Relaxed structures from a DFT study of gaseous MoH2F4; name: tetrafluorodihydridomolybdenum

They can include metastable forms and fragments. An ion may have rearranged or come apart. Learned potentials proposed many of the starting structures.

The neutral form of MoH2F4 (4 F, 2 H and 1 Mo atoms, singlet), relaxed in ωB97X-D3(BJ):
7
pbc="F F F"
Mo 0.145 0.083 0.034
H -1.142 -0.799 0.533
H -0.991 -0.409 -1.038
F 1.286 -0.531 -1.278
F 1.058 -1.116 1.097
F -0.063 1.68 -0.862
F -0.293 1.091 1.513

The cation of MoH2F4 (4 F, 2 H and 1 Mo atoms, charge +1, doublet), relaxed in ωB97X-D3(BJ):
7
pbc="F F F"
Mo -0.013 0.344 0.507
H -1.419 -0.51 0.596
H 0.31 -1.027 -2.139
F 0.46 -1.061 -1.214
F 1.243 -0.66 1.235
F -0.191 1.471 -0.851
F -0.39 1.443 1.866

The anion of MoH2F4 (4 F, 2 H and 1 Mo atoms, charge -1, doublet), relaxed in ωB97X-D3(BJ):
7
pbc="F F F"
Mo 0.118 0.145 0.082
H -0.8 -1.219 0.229
H -0.63 -0.537 -1.222
F 1.734 -0.848 -0.196
F 0.275 -0.198 1.977
F 0.664 1.353 -1.324
F -1.362 1.305 0.454
